Relaxed structures: SnS2 on GeBi2Te4

In the stack, the two sheets are strained by up to about 3% to share a cell.

The stack (Bi6Ge3S8Sn4Te12), relaxed in r2SCAN+rVV10:
33
Lattice="7.3996 0 0 -3.6998 6.4082 0 0 0 31.4367" pbc="T T F"
Te 0.001 0 6.965
Te 3.701 2.136 6.966
Te 0 4.272 6.965
Bi 4.934 0.001 8.728
Bi 1.233 2.136 8.728
Bi -2.465 4.273 8.727
Te 2.467 0.001 10.846
Te -1.232 2.135 10.845
Te 2.467 4.273 10.846
Ge 0 0 12.497
Ge 3.699 2.135 12.502
Ge 0.003 4.274 12.504
Te 1.236 2.139 14.153
Te -2.466 4.273 14.156
Te 1.231 6.405 14.152
Bi 2.462 0.005 16.273
Bi 6.164 2.131 16.274
Bi 2.474 4.273 16.274
Te 3.707 2.138 18.05
Te -0.008 4.267 18.013
Te 0.002 0.003 18.051
S 2.155 1.235 21.511
S 5.855 1.244 21.508
S 0.321 4.446 21.539
S 4.013 4.434 21.508
Sn 0.308 0.169 22.962
Sn 4.01 0.173 22.978
Sn -1.542 3.373 22.975
Sn 2.162 3.372 22.978
S 0.303 2.303 24.423
S 4.002 2.304 24.427
S -1.548 5.509 24.422
S 2.165 5.514 24.424
